Relaxed structures: Cmcm CrB(010) on I4/mmm Ca4Sb2O(001)

5 cells of CrB(010) on 2 of Ca4Sb2O(001), with [201] along [1-10]; the film is strained by +2.1% and +1.9% in the plane and −0.7% along its normal. The learned potential PET-MAD placed the film on the substrate, for up to three pairs of terminations. DFT then relaxed up to 6 Å on each side of the interface, with the rest of the substrate held and the rest of the film rigid, and the same atoms of each slab alone.

The interface (30 B, 24 Ca, 30 Cr, 6 O and 12 Sb atoms), relaxed in r2SCAN+rVV10:
102
Lattice="4.679 4.679 0 -4.679 4.679 0 0 0 48" pbc="T T F"
Ca 0 0 7.328
Ca 0 4.679 7.328
Sb 2.336 2.341 7.564
Sb 2.336 7.02 7.564
O 0 4.677 9.797
O 0 9.356 9.797
Ca 0.001 2.338 9.855
Ca -2.341 4.676 9.854
Ca 2.338 4.676 9.854
Ca 0.001 7.017 9.855
Sb -2.339 2.34 12.121
Sb 2.339 2.339 12.121
Ca 0 0 12.543
Ca 0 4.679 12.543
Ca -2.339 2.34 15.297
Ca 2.339 2.339 15.297
Sb 0 0 15.72
Sb 0 4.679 15.72
O -2.339 2.34 17.984
Ca 0 2.339 17.984
O 2.339 2.339 17.984
Ca -2.339 4.679 17.984
Ca 2.339 4.679 17.984
Ca 0 7.019 17.984
Sb 0 0 20.248
Sb 0 4.679 20.248
Ca -2.339 2.34 20.67
Ca 2.339 2.339 20.67
Ca 0 0 23.424
Ca 0 4.679 23.424
Sb -2.339 2.34 23.846
Sb 2.339 2.339 23.846
O 0 9.356 26.04
Ca 0.057 2.336 26.087
Ca -2.342 4.619 26.086
O -0.001 4.677 26.056
Ca 2.341 4.736 26.086
Ca -0.058 7.019 26.087
Sb 2.339 2.338 28.415
Sb 2.338 7.015 28.405
Ca -0.002 4.675 28.637
Ca 0 9.356 28.587
Cr 0.986 2.762 30.91
Cr -1.911 3.69 30.913
Cr 1.907 5.653 30.912
Cr -0.99 6.582 30.91
Cr -0.002 9.35 31.077
B -0.002 4.672 31.324
B -0.905 1.886 31.416
B 2.798 3.763 31.412
B -2.802 5.58 31.411
B 0.901 7.457 31.417
B 1.39 4.207 32.399
B -1.394 5.136 32.399
B 2.338 7.011 32.441
B 0.48 1.422 32.479
B -0.484 7.921 32.48
Cr -0.47 3.292 33.079
Cr -3.259 4.198 33.101
Cr 3.256 5.145 33.102
Cr 0.466 6.051 33.08
Cr -2.341 7.011 33.088
Cr 0.467 1.397 34.703
Cr 1.402 4.204 34.689
Cr -1.405 5.139 34.689
Cr 2.338 7.011 34.692
Cr -0.471 7.946 34.703
B -0.47 3.268 35.309
B -3.277 4.204 35.309
B 3.273 5.139 35.309
B 0.466 6.075 35.309
B -2.341 7.011 35.309
B 0.933 2.8 36.321
B -1.874 3.736 36.321
B 1.869 5.607 36.321
B -0.938 6.543 36.321
B -0.002 9.351 36.321
Cr -0.938 1.865 36.93
Cr 2.806 3.736 36.93
Cr -0.002 4.672 36.93
Cr -2.809 5.608 36.93
Cr 0.934 7.479 36.93
Cr 0.935 2.801 38.536
Cr -1.872 3.737 38.536
Cr 1.871 5.609 38.536
Cr -0.937 6.545 38.536
Cr -0.001 9.352 38.536
B -0.938 1.863 39.161
B 2.805 3.735 39.161
B -0.002 4.671 39.161
B -2.809 5.607 39.161
B 0.934 7.478 39.161
B 0.466 1.395 40.242
B 1.401 4.202 40.242
B -1.406 5.138 40.242
B 2.337 7.009 40.242
B -0.47 7.945 40.242
Cr -0.471 3.267 40.657
Cr -3.279 4.202 40.657
Cr 3.272 5.138 40.657
Cr 0.465 6.074 40.657
Cr -2.343 7.01 40.657

The strained slab of Cmcm CrB(010) alone (30 B and 30 Cr atoms), relaxed in r2SCAN+rVV10:
60
Lattice="4.679 4.679 0 -4.679 4.679 0 0 0 23.04" pbc="T T F"
Cr 0.931 2.799 6.693
Cr -1.877 3.734 6.693
Cr 1.867 5.606 6.693
Cr -0.941 6.542 6.693
Cr -0.005 9.349 6.693
B -0.941 1.863 7.071
B 2.803 3.734 7.071
B -0.005 4.67 7.071
B -2.812 5.606 7.071
B 0.931 7.477 7.071
B 0.463 1.395 8.154
B 1.399 4.202 8.154
B -1.409 5.138 8.154
B 2.335 7.01 8.154
B -0.473 7.945 8.154
Cr -0.473 3.267 8.798
Cr -3.28 4.202 8.798
Cr 3.27 5.138 8.798
Cr 0.463 6.074 8.798
Cr -2.344 7.01 8.798
Cr 0.463 1.395 10.405
Cr 1.399 4.202 10.405
Cr -1.409 5.138 10.405
Cr 2.334 7.01 10.405
Cr -0.473 7.945 10.405
B -0.473 3.266 11.016
B -3.28 4.202 11.016
B 3.27 5.138 11.016
B 0.463 6.074 11.016
B -2.344 7.01 11.016
B 0.93 2.799 12.028
B -1.877 3.734 12.028
B 1.866 5.606 12.028
B -0.941 6.542 12.028
B -0.005 9.349 12.028
Cr -0.941 1.863 12.637
Cr 2.803 3.735 12.637
Cr -0.005 4.671 12.637
Cr -2.812 5.606 12.637
Cr 0.931 7.478 12.637
Cr 0.932 2.8 14.243
Cr -1.875 3.736 14.243
Cr 1.868 5.607 14.243
Cr -0.94 6.543 14.243
Cr -0.004 9.35 14.243
B -0.941 1.862 14.868
B 2.802 3.734 14.868
B -0.005 4.669 14.868
B -2.812 5.605 14.868
B 0.931 7.477 14.868
B 0.463 1.393 15.949
B 1.398 4.201 15.949
B -1.409 5.136 15.949
B 2.334 7.008 15.949
B -0.473 7.944 15.949
Cr -0.474 3.265 16.363
Cr -3.281 4.201 16.363
Cr 3.269 5.137 16.363
Cr 0.462 6.072 16.363
Cr -2.346 7.008 16.363

The interface (30 B, 24 Ca, 30 Cr, 6 O and 12 Sb atoms), relaxed in r2SCAN+rVV10:
102
Lattice="4.679 4.679 0 -4.679 4.679 0 0 0 48" pbc="T T F"
Ca 0 0 7.199
Ca 0 4.679 7.199
Sb 2.336 2.341 7.435
Sb 2.336 7.02 7.435
Ca 0.001 2.338 9.725
Ca -2.341 4.676 9.724
O 0 4.677 9.668
Ca 2.338 4.676 9.724
Ca 0.001 7.017 9.725
O 0 9.356 9.668
Sb -2.339 2.34 11.992
Sb 2.339 2.339 11.992
Ca 0 0 12.414
Ca 0 4.679 12.414
Ca -2.339 2.34 15.168
Ca 2.339 2.339 15.168
Sb 0 0 15.59
Sb 0 4.679 15.59
O -2.339 2.34 17.854
Ca 0 2.339 17.854
O 2.339 2.339 17.854
Ca -2.339 4.679 17.854
Ca 2.339 4.679 17.854
Ca 0 7.019 17.854
Sb 0 0 20.118
Sb 0 4.679 20.118
Ca -2.339 2.34 20.54
Ca 2.339 2.339 20.54
Ca 0 0 23.294
Ca 0 4.679 23.294
Sb -2.339 2.34 23.716
Sb 2.339 2.339 23.716
O 0 4.679 25.818
O 0 0 25.882
Ca -0.04 2.351 25.921
Ca 2.327 4.639 25.92
Ca -2.328 4.719 25.921
Ca 0.04 7.006 25.921
Sb 2.338 2.339 28.273
Sb 2.339 7.018 28.265
Ca 4.678 4.678 28.398
Ca 0 4.678 28.55
B 0.884 2.834 30.693
B -1.844 3.789 30.681
B 1.841 5.566 30.682
B -0.888 6.52 30.694
B 4.677 4.677 30.82
Cr -0.976 1.889 31.004
Cr 2.791 3.703 31.002
Cr -2.794 5.651 31.002
Cr 0.972 7.466 31.005
Cr -0.002 4.678 31.229
Cr 0.951 2.79 32.785
Cr -1.891 3.741 32.777
Cr 4.677 4.678 32.803
Cr 1.886 5.614 32.777
Cr -0.955 6.565 32.785
B -0.934 1.874 33.34
B 2.807 3.746 33.345
B -2.811 5.609 33.345
B 0.93 7.481 33.34
B -0.002 4.677 33.373
B 0.465 1.401 34.378
B 1.407 4.208 34.376
B -1.411 5.147 34.376
B 2.337 7.017 34.368
B -0.469 7.954 34.378
Cr 2.338 2.338 34.998
Cr -0.475 3.272 34.993
Cr -3.271 4.204 34.999
Cr 3.267 5.151 34.999
Cr 0.471 6.083 34.993
Cr 0.466 1.403 36.611
Cr 1.402 4.21 36.611
Cr -1.406 5.146 36.611
Cr 2.337 7.017 36.611
Cr -0.47 7.953 36.611
B 2.337 2.337 37.215
B -0.47 3.273 37.215
B -3.278 4.209 37.215
B 3.273 5.145 37.215
B 0.466 6.081 37.215
B 0.933 2.805 38.274
B -1.874 3.74 38.274
B 4.677 4.676 38.274
B 1.869 5.612 38.274
B -0.938 6.548 38.274
Cr -0.938 1.868 38.806
Cr 2.805 3.74 38.806
Cr -0.002 4.676 38.806
Cr -2.81 5.611 38.806
Cr 0.934 7.483 38.806
Cr 0.935 2.805 40.538
Cr -1.873 3.741 40.538
Cr 1.871 5.613 40.538
Cr -0.937 6.548 40.538
Cr -0.001 9.356 40.538
B -0.936 1.869 40.868
B 2.808 3.74 40.868
B 0 4.676 40.868
B -2.807 5.612 40.868
B 0.936 7.484 40.868

The strained slab of Cmcm CrB(010) alone (30 B and 30 Cr atoms), relaxed in r2SCAN+rVV10:
60
Lattice="4.679 4.679 0 -4.679 4.679 0 0 0 24" pbc="T T F"
B 0.934 2.805 6.888
B -1.873 3.741 6.888
B 4.677 4.677 6.888
B 1.87 5.612 6.888
B -0.937 6.548 6.888
Cr -0.937 1.869 7.286
Cr 2.806 3.741 7.286
Cr -0.002 4.677 7.286
Cr -2.809 5.612 7.286
Cr 0.934 7.484 7.286
Cr 0.934 2.805 8.975
Cr -1.873 3.741 8.975
Cr 4.677 4.677 8.975
Cr 1.87 5.612 8.975
Cr -0.938 6.548 8.975
B -0.938 1.869 9.554
B 2.806 3.741 9.554
B -0.002 4.676 9.554
B -2.809 5.612 9.554
B 0.934 7.484 9.554
B 0.466 1.401 10.576
B 1.402 4.209 10.576
B -1.405 5.144 10.576
B 2.338 7.016 10.576
B -0.47 7.952 10.576
Cr 2.338 2.337 11.189
Cr -0.47 3.273 11.189
Cr -3.277 4.209 11.189
Cr 3.273 5.144 11.189
Cr 0.466 6.08 11.189
Cr 0.466 1.402 12.809
Cr 1.402 4.209 12.809
Cr -1.405 5.145 12.809
Cr 2.338 7.016 12.809
Cr -0.47 7.952 12.809
B -0.47 3.272 13.413
B -3.277 4.208 13.413
B 3.273 5.144 13.413
B 0.466 6.08 13.413
B -2.341 7.015 13.413
B 0.934 2.804 14.471
B -1.874 3.74 14.471
B 1.869 5.611 14.471
B -0.938 6.547 14.471
B -0.002 9.354 14.471
Cr -0.938 1.867 15.003
Cr 2.806 3.739 15.003
Cr -0.002 4.675 15.003
Cr -2.809 5.611 15.003
Cr 0.934 7.482 15.003
Cr 0.935 2.804 16.735
Cr -1.872 3.74 16.735
Cr 1.871 5.612 16.735
Cr -0.936 6.548 16.735
Cr -0.001 9.355 16.735
B -0.935 1.868 17.066
B 2.808 3.74 17.066
B 0.001 4.675 17.066
B -2.807 5.611 17.066
B 0.936 7.483 17.066
